Relaxed structures from a DFT study of an O vacancy near the interface of Al2O3 on Al0.25Ga0.75N(0001)

They can include metastable forms and reference structures, such as a clean host or a free molecule. Learned potentials proposed many of the starting structures, and made any amorphous part.

A periodic cell (Al71Ga56H4N75O78, charge +1, net moment 1 μB), relaxed in r2SCAN:
284
Lattice="11.4785 0 0 -0.4415 11.47 0 -0.3357 -0.4538 23.5157" pbc="T T T"
N 3.5 0.881 0.018
N 5.58 3.175 0.039
N 2.533 3.996 0.126
N 10.954 4.791 0.122
N 7.845 5.488 0.074
N 0.811 10.087 0.059
N 0.362 1.68 0.196
N 8.727 2.396 0.156
N 4.715 6.291 0.204
N 6.929 8.587 0.187
N 6.544 0.162 0.318
N 1.744 7.08 0.278
N 10.045 7.842 0.314
N 3.966 9.331 0.265
N 9.122 10.915 0.334
Al 5.18 1.454 0.73
Ga 2.187 2.174 0.724
Ga 7.351 3.712 0.695
Ga 10.481 3.002 0.752
Ga 4.325 4.464 0.768
Ga 1.226 5.255 0.808
Ga 9.576 6.001 0.81
Ga 6.541 6.762 0.785
Al 3.492 7.575 0.847
Ga 0.359 8.348 0.845
Ga 2.574 10.62 0.762
Ga 10.965 11.336 0.804
Al 8.291 0.715 0.882
Ga 8.675 9.085 0.9
Al 5.68 9.835 0.868
N 5.173 1.393 2.673
N 2.155 2.168 2.699
N 10.517 2.968 2.705
N 7.397 3.725 2.69
N 4.316 4.49 2.726
N 6.522 6.798 2.739
N 3.399 7.56 2.734
N 2.554 10.668 2.722
N 10.952 11.371 2.748
N 8.242 0.682 2.76
N 1.24 5.304 2.758
N 9.612 6.014 2.763
N 0.395 8.306 2.788
N 8.727 9.089 2.816
N 5.666 9.892 2.752
Al 6.504 0.184 3.338
Al 3.445 0.932 3.334
Ga 0.368 1.698 3.35
Ga 8.736 2.474 3.349
Ga 5.637 3.193 3.318
Ga 2.548 3.975 3.338
Ga 3.872 9.363 3.344
Ga 10.951 4.746 3.374
Ga 7.832 5.502 3.354
Ga 4.751 6.283 3.351
Al 1.683 7.045 3.37
Ga 10.072 7.806 3.378
Ga 6.955 8.578 3.404
Ga 0.81 10.114 3.391
Ga 9.167 10.891 3.385
N 6.52 0.18 5.239
N 3.406 0.899 5.253
N 0.315 1.725 5.311
N 8.783 2.478 5.309
N 5.642 3.217 5.278
N 2.543 3.979 5.293
N 10.928 4.707 5.336
N 7.81 5.547 5.31
N 4.792 6.315 5.312
N 1.664 7.036 5.27
N 10.037 7.84 5.331
N 3.839 9.387 5.297
N 0.827 10.127 5.34
N 9.174 10.842 5.34
N 6.99 8.564 5.356
Ga -0.087 -0.08 5.948
Ga 8.285 0.682 5.912
Ga 5.177 1.433 5.894
Ga 2.101 2.196 5.937
Al 10.503 2.96 5.935
Ga 7.414 3.734 5.905
Ga 4.316 4.507 5.886
Ga 1.222 5.256 5.939
Ga 9.606 6.027 5.906
Al 6.528 6.808 5.901
Ga 3.425 7.583 5.909
Ga 0.35 8.327 5.927
Al 8.736 9.089 5.917
Ga 5.631 9.87 5.905
Al 2.553 10.634 5.915
N 5.165 1.452 7.849
N 10.495 2.909 7.849
N 4.264 4.498 7.833
N 6.528 6.813 7.792
N 8.755 9.106 7.817
N 2.571 10.612 7.819
N -0.053 -0.044 7.913
N 8.284 0.71 7.874
N 2.064 2.238 7.925
N 7.436 3.704 7.862
N 1.248 5.228 7.921
N 9.618 6.017 7.853
N 3.423 7.625 7.868
N 0.352 8.318 7.883
N 5.581 9.877 7.858
Al 8.744 2.452 8.445
Ga 5.628 3.243 8.43
Ga 7.839 5.526 8.441
Ga 4.749 6.303 8.397
Ga 6.964 8.626 8.417
Ga 6.503 0.194 8.487
Ga 3.403 0.926 8.493
Al 0.334 1.702 8.516
Al 2.566 3.983 8.481
Ga 10.907 4.723 8.485
Ga 1.673 7.046 8.505
Ga 10.059 7.8 8.479
Al 3.854 9.378 8.463
Ga 0.814 10.1 8.515
Ga 9.195 10.896 8.476
N 8.765 2.469 10.333
N 4.75 6.285 10.32
N 5.603 3.284 10.374
N 2.634 4.003 10.414
N 7.806 5.547 10.396
N 10.063 7.773 10.434
N 6.948 8.707 10.359
N 3.85 9.41 10.366
N 9.219 10.905 10.433
N 6.46 0.202 10.454
N 3.382 0.895 10.471
N 0.311 1.709 10.474
N 10.861 4.697 10.462
N 1.675 7.016 10.498
N 0.857 10.058 10.49
Ga 7.407 3.728 10.902
Ga 1.199 5.197 10.938
Ga 6.487 6.871 10.898
Ga 5.14 1.521 11.013
Ga 2.103 2.23 11.021
Al 10.44 2.934 11.019
Al 4.378 4.574 10.983
Ga 3.478 7.595 10.971
Ga 8.759 9.126 10.956
Al 5.594 9.905 10.974
Ga -0.046 -0.143 11.118
Ga 8.272 0.692 11.052
Ga 9.538 6.019 11.119
Ga 0.34 8.269 11.11
Al 2.562 10.609 11.106
H 8.278 0.704 12.589
O 4.71 4.77 12.749
O 6.525 7.339 12.672
O 5.333 9.876 12.718
O 4.798 2.04 12.842
O 7.375 3.432 12.753
O 0.954 4.969 12.793
O 3.8 7.458 12.787
O 9.092 8.989 12.815
O 10.399 2.928 12.852
O -0.202 10.848 12.948
O 2.615 10.82 12.908
O 1.935 2.399 12.975
O 8.991 6.178 12.98
O 0.217 7.95 13.049
Al 8.068 7.694 13.433
Al 0.539 3.388 13.604
Al 5.728 3.424 13.615
Al 5.258 8.261 13.675
Al 8.765 2.843 13.767
Al 3.925 6.013 13.821
Al 0.753 6.412 13.816
Al 10.67 9.369 13.804
Al 4.19 10.711 13.822
Al 3.401 2.171 13.968
Al 1.639 -0.22 14.187
O 8.719 1.261 14.622
Al 9.177 5.709 14.735
O 2.33 6.15 14.68
O 6.96 8.549 14.722
O 5.55 0.386 14.804
O 4.184 3.553 14.846
O 10.952 5.811 14.831
O 5.083 6.76 14.889
O 4.224 9.287 14.861
O 3.103 0.739 15.005
O 0.443 0.904 14.997
O 6.745 2.889 15.058
O 9.095 3.963 15.069
O 0.76 9.75 15.117
O 9.533 10.144 15.077
Al 10.195 0.428 15.243
Al 7.062 1.053 15.417
O 0.688 3.467 15.351
O 7.47 5.777 15.52
Al 8.038 9.515 15.8
Al 6.495 7.204 15.967
Al 7.486 4.084 16.219
Al 4.526 0.752 16.359
Al -0.247 4.798 16.359
O 7.306 10.977 16.381
Al 0.53 1.98 16.543
Al 2.27 6.318 16.468
Al 4.353 3.873 16.597
Al 4.005 9.004 16.558
O 2.465 8.085 16.711
O 10.34 1.214 16.783
Al 0.974 9.156 16.769
O 8.048 8.113 16.89
O 6.181 1.314 17.016
O 9.628 5.698 17.014
O 3.836 2.27 17.13
O 0.712 6.045 17.087
O 5.327 7.932 17.195
O 5.938 4.39 17.25
O 3.277 5.123 17.287
Al 9.628 7.429 17.265
O 10.803 8.759 17.32
O 3.96 10.652 17.278
O -0.263 3.401 17.548
O 8.466 3.589 17.672
Al 7.184 0.252 17.912
Al 9.626 2.306 17.947
O 1.502 1.341 17.964
O 1.579 9.826 18.348
O 8.5 1.06 18.648
Al 9.034 5.047 18.633
Al 3.27 2.242 18.81
Al 5.088 7.577 18.929
Al 1.533 -0.066 19.092
Al 5.869 4.53 19.081
O 9.752 7.264 19.055
Al 10.306 9.213 19.074
O 5.909 10.693 19.073
O 2.095 3.596 19.192
O 3.764 8.736 19.22
O 8.685 10.016 19.209
Al 4.093 10.577 19.204
O -0.619 10.928 19.206
Al 0.271 3.36 19.336
Al 2.928 5.22 19.257
O 4.656 5.917 19.301
O 3.4 0.531 19.446
O 1.725 6.578 19.413
O 10.554 2.049 19.49
O 4.772 3.182 19.536
O 10.627 4.849 19.522
Al 1.984 8.383 19.539
Al 9.848 0.371 19.589
O 7.517 5.075 19.594
Al -0.135 6.58 19.735
Al 7.112 9.606 19.737
O 6.521 8.001 19.783
O 0.195 8.461 19.995
O 1.602 -0.339 21.019
O 6.715 2 21.216
O 0.548 3.52 21.215
O 3.05 5.021 21.177
O 4.005 10.539 21.177
O 9.285 0.516 21.303
O 3.401 2.195 21.43
Al 5.22 2.843 21.437
O 5.785 4.672 21.421
O 2.102 8.602 21.362
O 8.938 3.761 21.476
O 10.854 6.283 21.484
O 7.231 9.665 21.503
Al 3.191 0.373 21.558
Al 7.582 5.027 21.557
O 8.022 6.819 21.604
O 4.838 7.557 21.587
O 10.019 9.192 21.59
Al 0.513 9.517 21.633
Al 10.6 4.46 21.73
Al 8.33 2.03 21.779
Al 2.237 3.546 21.764
Al 6.636 7.975 21.758
Al 4.464 5.812 21.855
Al 3.71 8.935 21.923
Al 9.635 7.45 21.998
Al 8.747 10.382 22.036
H 0.022 1.204 22.689
H 6.237 -0.309 22.807
H 1.373 6.645 22.773

A periodic cell (Al71Ga56H4N75O78, charge +2), relaxed in r2SCAN:
284
Lattice="11.4785 0 0 -0.4415 11.47 0 -0.3357 -0.4538 23.5157" pbc="T T T"
N 3.5 0.877 0.021
N 5.578 3.171 0.044
N 2.532 3.993 0.133
N 10.951 4.785 0.131
N 7.84 5.481 0.085
N 0.813 10.082 0.061
N 0.36 1.675 0.201
N 8.724 2.389 0.164
N 4.711 6.289 0.215
N 6.929 8.58 0.195
N 6.543 0.157 0.325
N 1.742 7.077 0.288
N 10.041 7.839 0.32
N 3.969 9.327 0.275
N 9.122 10.908 0.346
Al 5.179 1.45 0.736
Ga 2.184 2.17 0.729
Ga 7.348 3.705 0.706
Ga 10.478 2.997 0.759
Ga 4.322 4.46 0.777
Ga 1.223 5.252 0.814
Ga 9.574 5.997 0.817
Ga 6.537 6.757 0.797
Ga 2.574 10.617 0.768
Ga 10.967 11.332 0.809
Al 8.289 0.71 0.891
Al 3.488 7.573 0.857
Ga 0.355 8.345 0.85
Ga 8.673 9.079 0.91
Al 5.681 9.831 0.878
N 5.167 1.392 2.679
N 2.149 2.167 2.704
N 10.511 2.967 2.712
N 7.39 3.724 2.699
N 4.31 4.49 2.734
N 6.515 6.798 2.749
N 3.393 7.56 2.743
N 2.55 10.668 2.728
N 8.236 0.681 2.768
N 1.234 5.304 2.764
N 9.605 6.014 2.77
N 0.388 8.307 2.794
N 8.721 9.088 2.827
N 5.661 9.892 2.761
N 10.948 11.371 2.753
Al 6.498 0.185 3.344
Al 3.438 0.932 3.338
Ga 5.629 3.192 3.323
Ga 2.541 3.975 3.341
Ga 3.866 9.364 3.349
Ga 0.363 1.698 3.353
Ga 8.73 2.474 3.353
Ga 10.944 4.746 3.376
Ga 7.825 5.502 3.359
Ga 4.743 6.283 3.358
Al 1.675 7.045 3.373
Ga 10.067 7.807 3.382
Ga 6.948 8.579 3.411
Ga 0.805 10.114 3.394
Ga 9.162 10.892 3.388
N 6.509 0.184 5.246
N 3.397 0.903 5.26
N 0.307 1.729 5.318
N 8.772 2.483 5.316
N 5.63 3.219 5.285
N 2.531 3.982 5.298
N 10.916 4.712 5.341
N 7.799 5.552 5.318
N 4.78 6.318 5.322
N 1.652 7.039 5.275
N 10.027 7.845 5.339
N 3.829 9.391 5.305
N 0.819 10.131 5.346
N 9.165 10.848 5.346
N 6.979 8.568 5.367
Ga 11.383 -0.075 5.947
Ga 8.273 0.687 5.91
Ga 5.166 1.436 5.897
Ga 2.092 2.201 5.938
Al 10.494 2.965 5.934
Ga 7.401 3.739 5.902
Ga 4.303 4.509 5.885
Ga 1.211 5.26 5.938
Ga 9.596 6.032 5.904
Al 6.515 6.813 5.903
Ga 3.411 7.588 5.908
Ga 0.341 8.333 5.926
Al 8.727 9.097 5.916
Ga 5.619 9.874 5.907
Al 2.543 10.639 5.919
N 4.244 4.5 7.838
N 6.51 6.821 7.802
N 8.744 9.121 7.823
N 2.559 10.619 7.827
N -0.065 -0.035 7.918
N 8.267 0.719 7.878
N 5.152 1.456 7.857
N 2.054 2.247 7.931
N 10.482 2.919 7.853
N 7.418 3.714 7.863
N 1.231 5.235 7.926
N 9.603 6.028 7.86
N 3.401 7.633 7.87
N 0.341 8.328 7.888
N 5.566 9.884 7.867
Al 8.727 2.465 8.433
Ga 5.61 3.249 8.427
Ga 7.823 5.532 8.428
Ga 4.721 6.307 8.382
Ga 6.952 8.638 8.407
Ga 6.488 0.2 8.489
Ga 3.39 0.934 8.494
Al 0.323 1.713 8.509
Al 2.546 3.992 8.486
Ga 10.894 4.731 8.479
Ga 1.654 7.05 8.504
Ga 10.048 7.814 8.463
Al 3.837 9.382 8.466
Ga 0.803 10.11 8.513
Ga 9.182 10.915 8.468
N 8.744 2.49 10.32
N 4.71 6.289 10.306
N 5.584 3.293 10.376
N 2.602 4.02 10.43
N 7.786 5.562 10.399
N 10.05 7.796 10.432
N 6.945 8.719 10.361
N 3.833 9.409 10.376
N 9.206 10.937 10.439
N 6.447 0.206 10.468
N 3.368 0.904 10.479
N 0.299 1.728 10.469
N 10.829 4.716 10.47
N 1.644 7.018 10.507
N 0.842 10.07 10.497
Ga 6.441 6.878 10.835
Ga 7.386 3.738 10.895
Ga 8.761 9.159 10.925
Ga 8.253 0.722 11.035
Ga 5.124 1.529 11.016
Ga 2.09 2.241 11.02
Al 10.418 2.942 11.005
Al 4.353 4.579 10.979
Ga 1.165 5.207 10.966
Ga 3.445 7.593 10.973
Al 5.576 9.906 10.975
Ga -0.051 -0.114 11.106
Ga 9.516 6.05 11.069
Ga 0.329 8.283 11.106
Al 2.55 10.617 11.111
H 8.262 0.836 12.576
O 6.398 7.336 12.617
O 4.686 4.765 12.742
O 5.312 9.851 12.722
O 10.371 2.89 12.836
O 7.377 3.47 12.758
O 0.834 4.979 12.828
O 3.71 7.424 12.802
O 9.078 9.016 12.817
O 4.801 2.043 12.852
O 2.613 10.824 12.918
O -0.201 10.895 12.944
O 1.931 2.42 12.984
O 8.908 6.302 13.009
O 0.178 7.967 13.066
Al 7.928 7.78 13.269
Al 0.502 3.354 13.605
Al 5.725 3.432 13.61
Al 8.735 2.736 13.734
Al 5.154 8.226 13.652
Al 3.873 5.969 13.835
Al 10.704 9.418 13.774
Al 4.186 10.702 13.83
Al 0.678 6.423 13.858
Al 3.403 2.19 13.97
Al 1.654 -0.188 14.193
O 8.714 1.186 14.64
Al 9.1 5.548 14.593
O 2.27 6.131 14.694
O 7.04 8.485 14.688
O 5.544 0.367 14.81
O 4.179 3.586 14.846
O 10.788 5.968 14.888
O 5.074 6.732 14.868
O 4.227 9.269 14.869
O 3.102 0.763 15.009
O 0.444 0.941 14.982
O 6.749 2.857 15.044
O 9.112 3.869 15.039
O 0.768 9.78 15.117
O 9.563 10.098 15.08
Al 10.217 0.397 15.249
O 0.604 3.518 15.345
Al 7.058 1.012 15.427
O 7.513 5.739 15.451
Al 8.065 9.487 15.81
Al 6.511 7.154 15.924
Al 7.48 4.04 16.225
Al 4.526 0.749 16.367
Al -0.325 4.807 16.386
O 7.289 10.916 16.392
Al 2.233 6.312 16.485
Al 0.518 1.994 16.551
Al 4.344 3.884 16.603
Al 4.021 8.989 16.576
O 2.469 8.075 16.705
O 10.353 1.179 16.787
O 8.173 8.011 16.772
Al 0.987 9.163 16.771
O 6.195 1.294 17.019
O 3.847 2.274 17.128
O 9.593 5.634 17.113
O 0.656 6.064 17.068
O 5.944 4.411 17.231
O 5.383 7.92 17.17
O 3.253 5.12 17.285
O 10.828 8.727 17.323
O 3.969 10.646 17.273
Al 9.699 7.357 17.353
O -0.282 3.39 17.563
O 8.444 3.513 17.667
Al 7.183 0.219 17.921
O 1.501 1.341 17.957
Al 9.627 2.254 17.952
O 1.593 9.826 18.347
O 8.506 1.018 18.649
Al 9.019 4.93 18.676
Al 3.272 2.241 18.81
Al 5.111 7.565 18.914
Al 1.538 -0.069 19.093
Al 5.862 4.525 19.086
O 9.781 7.301 19.12
Al 10.318 9.2 19.098
O 5.908 10.673 19.083
O 2.089 3.59 19.191
O 3.779 8.721 19.179
O 8.687 9.993 19.198
Al 4.093 10.569 19.209
O -0.613 10.917 19.206
Al 2.929 5.211 19.271
O 4.657 5.912 19.282
O 3.404 0.529 19.436
Al 0.268 3.343 19.355
O 1.723 6.569 19.4
O 10.548 2.029 19.498
O 4.766 3.183 19.526
Al 2 8.377 19.541
Al 9.849 0.343 19.605
O 10.622 4.833 19.559
O 7.509 5.037 19.605
Al -0.123 6.577 19.778
O 6.539 7.985 19.776
Al 7.119 9.594 19.754
O 0.225 8.468 20.015
O 1.611 -0.345 21.017
O 6.714 2 21.214
O 0.55 3.502 21.227
O 3.049 5.018 21.179
O 4.006 10.529 21.17
O 9.277 0.499 21.31
O 3.405 2.191 21.43
O 5.776 4.668 21.426
O 2.127 8.591 21.362
Al 5.219 2.838 21.452
O 8.937 3.75 21.482
O 10.869 6.277 21.512
O 7.234 9.649 21.513
Al 3.195 0.368 21.565
Al 7.576 5.011 21.581
O 8.023 6.801 21.608
O 4.846 7.55 21.585
O 10.018 9.185 21.588
Al 0.531 9.509 21.637
Al 10.602 4.449 21.741
Al 8.327 2.019 21.788
Al 2.24 3.539 21.774
Al 6.642 7.959 21.769
Al 4.46 5.81 21.871
Al 3.724 8.931 21.937
Al 9.635 7.443 22.003
Al 8.748 10.368 22.052
H 0.019 1.202 22.695
H 6.237 -0.314 22.814
H 1.371 6.642 22.783

A periodic cell (Al71Ga56H4N75O78, charge +1, net moment 1 μB), relaxed in r2SCAN:
284
Lattice="11.4785 0 0 -0.4415 11.47 0 -0.3357 -0.4538 23.5157" pbc="T T T"
N 3.516 0.878 0.029
N 5.597 3.172 0.045
N 2.542 3.993 0.128
N 10.96 4.778 0.128
N 7.858 5.485 0.069
N 0.823 10.081 0.069
N 0.372 1.672 0.2
N 8.739 2.385 0.155
N 4.728 6.281 0.211
N 6.944 8.581 0.189
N 6.554 0.155 0.319
N 1.751 7.072 0.284
N 10.058 7.832 0.344
N 3.972 9.318 0.261
N 9.13 10.912 0.346
Al 5.194 1.451 0.737
Ga 2.197 2.17 0.726
Ga 7.367 3.71 0.695
Ga 10.489 2.989 0.758
Ga 4.335 4.455 0.773
Ga 1.233 5.246 0.81
Ga 9.584 5.988 0.819
Ga 6.556 6.755 0.788
Ga 2.587 10.615 0.764
Ga 10.976 11.33 0.812
Al 8.297 0.71 0.889
Al 3.502 7.565 0.851
Ga 0.374 8.346 0.86
Ga 8.684 9.081 0.913
Al 5.687 9.828 0.864
N 5.183 1.39 2.677
N 2.162 2.164 2.699
N 10.522 2.963 2.709
N 7.407 3.722 2.692
N 4.325 4.485 2.73
N 6.532 6.795 2.741
N 3.407 7.555 2.736
N 5.674 9.889 2.75
N 2.563 10.666 2.723
N 8.248 0.68 2.766
N 1.246 5.3 2.759
N 9.618 6.008 2.769
N 0.403 8.304 2.798
N 8.732 9.086 2.827
N 10.958 11.368 2.754
Al 6.511 0.18 3.344
Al 3.453 0.931 3.334
Ga 5.647 3.189 3.322
Ga 2.555 3.971 3.338
Ga 3.881 9.362 3.342
Ga 0.376 1.695 3.353
Ga 8.742 2.471 3.358
Ga 10.957 4.741 3.375
Ga 7.839 5.498 3.36
Ga 4.76 6.278 3.351
Al 1.69 7.041 3.371
Ga 10.077 7.802 3.381
Ga 6.958 8.576 3.41
Ga 0.82 10.114 3.394
Ga 9.172 10.89 3.391
N 6.525 0.178 5.246
N 3.413 0.902 5.252
N 0.319 1.727 5.311
N 8.787 2.476 5.321
N 5.65 3.213 5.283
N 2.547 3.976 5.29
N 10.929 4.706 5.334
N 7.816 5.545 5.314
N 4.8 6.313 5.31
N 1.667 7.036 5.267
N 10.036 7.839 5.334
N 3.847 9.392 5.292
N 0.833 10.133 5.34
N 9.174 10.842 5.345
N 6.99 8.563 5.365
Ga -0.086 -0.076 5.945
Ga 8.285 0.68 5.924
Ga 5.181 1.429 5.902
Ga 2.105 2.195 5.939
Al 10.51 2.962 5.941
Ga 7.418 3.736 5.912
Ga 4.32 4.503 5.881
Ga 1.225 5.253 5.932
Ga 9.612 6.025 5.911
Al 6.534 6.804 5.905
Ga 3.432 7.587 5.894
Ga 0.351 8.332 5.919
Al 8.738 9.09 5.921
Ga 5.633 9.871 5.915
Al 2.561 10.638 5.914
N 4.264 4.493 7.825
N 6.537 6.806 7.8
N 3.43 7.636 7.842
N 8.753 9.11 7.823
N 2.582 10.621 7.813
N -0.062 -0.035 7.904
N 8.28 0.712 7.893
N 5.167 1.447 7.859
N 2.063 2.239 7.923
N 10.502 2.917 7.855
N 7.439 3.71 7.871
N 1.247 5.229 7.905
N 9.624 6.015 7.861
N 0.347 8.332 7.868
N 5.582 9.882 7.874
Al 8.752 2.461 8.443
Ga 5.627 3.239 8.427
Ga 4.739 6.304 8.375
Ga 6.961 8.623 8.414
Ga 6.498 0.196 8.515
Ga 3.398 0.934 8.509
Al 0.335 1.702 8.523
Al 2.562 3.986 8.476
Ga 10.918 4.729 8.499
Ga 7.851 5.527 8.457
Ga 1.677 7.056 8.464
Ga 10.062 7.801 8.474
Al 3.847 9.378 8.47
Ga 0.819 10.119 8.493
Ga 9.199 10.897 8.482
N 8.779 2.486 10.324
N 4.734 6.284 10.289
N 5.604 3.275 10.367
N 2.627 4.018 10.396
N 7.824 5.546 10.44
N 1.68 7.037 10.413
N 10.045 7.774 10.435
N 6.933 8.69 10.358
N 3.836 9.403 10.377
N 0.869 10.109 10.441
N 6.457 0.202 10.512
N 3.367 0.92 10.487
N 0.301 1.703 10.476
N 10.875 4.713 10.494
N 9.217 10.897 10.452
Ga 7.403 3.715 10.896
Ga 1.226 5.253 10.94
Ga 6.457 6.853 10.858
Ga 8.738 9.114 10.935
Ga 8.287 0.711 11.027
Ga 2.074 2.266 11.05
Al 10.458 2.941 11.03
Al 4.373 4.572 10.95
Ga 3.449 7.57 10.98
Al 5.58 9.879 10.979
Ga -0.032 -0.154 11.135
Ga 5.108 1.535 11.055
Ga 9.558 6.03 11.144
Ga 0.37 8.309 11.105
Al 2.555 10.628 11.113
H 8.411 0.857 12.564
O 7.356 3.357 12.742
O 4.752 4.75 12.689
O 6.421 7.246 12.652
O 5.309 9.738 12.715
O 1.074 5.146 12.783
O 3.687 7.289 12.802
O 8.96 8.935 12.812
O 4.703 2.097 12.88
O 10.388 2.953 12.856
O 2.637 10.849 12.92
O 1.837 2.556 12.956
O -0.174 10.745 12.974
O 8.961 6.196 13.2
Al 7.935 7.627 13.386
Al 5.722 3.427 13.558
Al 5.113 8.092 13.636
Al 8.754 2.669 13.666
Al 0.456 3.629 13.692
Al 10.492 9.34 13.753
Al 4.185 10.589 13.804
Al 3.811 5.783 13.886
Al 3.276 2.369 13.976
Al 0.651 6.419 14.008
Al 1.68 -0.139 14.234
O -0.284 7.842 14.308
O 8.621 1.147 14.633
O 10.97 5.15 14.601
O 5.481 0.275 14.794
O 3.982 3.86 14.809
Al 9.16 5.411 14.844
O 2.263 6.164 14.788
O 7.022 8.37 14.777
O 5.008 6.634 14.877
O 4.24 9.166 14.852
O 0.369 0.9 14.959
O 3.051 0.977 15.025
O 6.485 2.818 15.077
O 8.889 3.697 15.061
O 9.541 10.15 15.062
Al 10.158 0.418 15.267
Al 6.98 0.96 15.395
O 0.925 3.373 15.427
O 1.292 10.059 15.382
O 7.443 5.651 15.524
Al 8.121 9.406 15.832
Al 6.414 7.025 15.889
Al 7.372 3.944 16.223
Al 4.461 0.768 16.319
Al -0.138 4.65 16.33
O 7.264 10.819 16.4
Al 0.583 1.899 16.537
Al 2.22 6.404 16.531
Al 4.257 3.946 16.587
O 8.628 7.967 16.626
Al 4.092 8.991 16.563
O 9.703 5.562 16.719
O 10.332 1.219 16.795
O 0.513 6.247 16.842
O 2.57 8.088 16.879
Al 1.213 9.319 16.882
O 6.173 1.241 16.999
Al 10.225 7.271 17.029
O 3.86 2.318 17.13
O 5.863 4.406 17.249
O 5.447 7.897 17.184
O 3.141 5.141 17.342
O -0.408 8.807 17.349
O 3.954 10.64 17.261
O -0.207 3.362 17.556
O 8.451 3.623 17.681
Al 7.173 0.175 17.894
O 1.529 1.299 17.98
Al 9.596 2.315 17.953
Al 9.073 5.186 18.54
O 1.72 9.867 18.54
O 8.488 1.014 18.621
Al 3.325 2.246 18.824
O 9.865 7.033 18.821
Al 5.134 7.545 18.929
Al 10.349 9.211 18.957
Al 5.892 4.527 19.086
O 5.895 10.643 19.078
Al 1.551 -0.042 19.174
O 2.114 3.561 19.239
O 8.709 9.942 19.169
Al 4.051 10.537 19.198
O -0.6 10.916 19.209
Al 2.933 5.2 19.283
O 4.66 5.897 19.291
O 1.688 6.535 19.345
O 3.811 8.673 19.257
Al 0.278 3.315 19.353
O 3.436 0.558 19.485
O 10.538 2.026 19.485
O 10.656 4.798 19.495
Al 9.849 0.346 19.567
O 4.802 3.177 19.556
O 7.543 5.113 19.562
Al 1.994 8.342 19.562
Al 7.129 9.586 19.741
Al -0.138 6.528 19.764
O 6.56 7.973 19.791
O 0.148 8.411 19.99
O 1.599 -0.325 21.064
O 6.721 1.973 21.223
O 0.549 3.488 21.232
O 3.05 5.035 21.186
O 3.982 10.51 21.18
O 9.286 0.49 21.286
Al 5.239 2.832 21.449
O 5.808 4.669 21.412
O 2.082 8.562 21.366
O 3.425 2.2 21.46
O 8.938 3.741 21.474
Al 7.607 5.029 21.526
O 10.829 6.249 21.487
O 7.25 9.655 21.502
Al 3.211 0.374 21.574
O 8.051 6.821 21.604
O 4.857 7.541 21.596
O 10.033 9.179 21.638
Al 0.497 9.509 21.639
Al 10.595 4.423 21.738
Al 8.338 2.01 21.776
Al 2.247 3.539 21.764
Al 6.653 7.966 21.763
Al 4.484 5.801 21.866
Al 3.705 8.908 21.915
Al 9.651 7.444 22.039
Al 8.76 10.371 22.05
H 0.035 1.194 22.694
H 6.247 -0.311 22.809
H 1.383 6.643 22.779
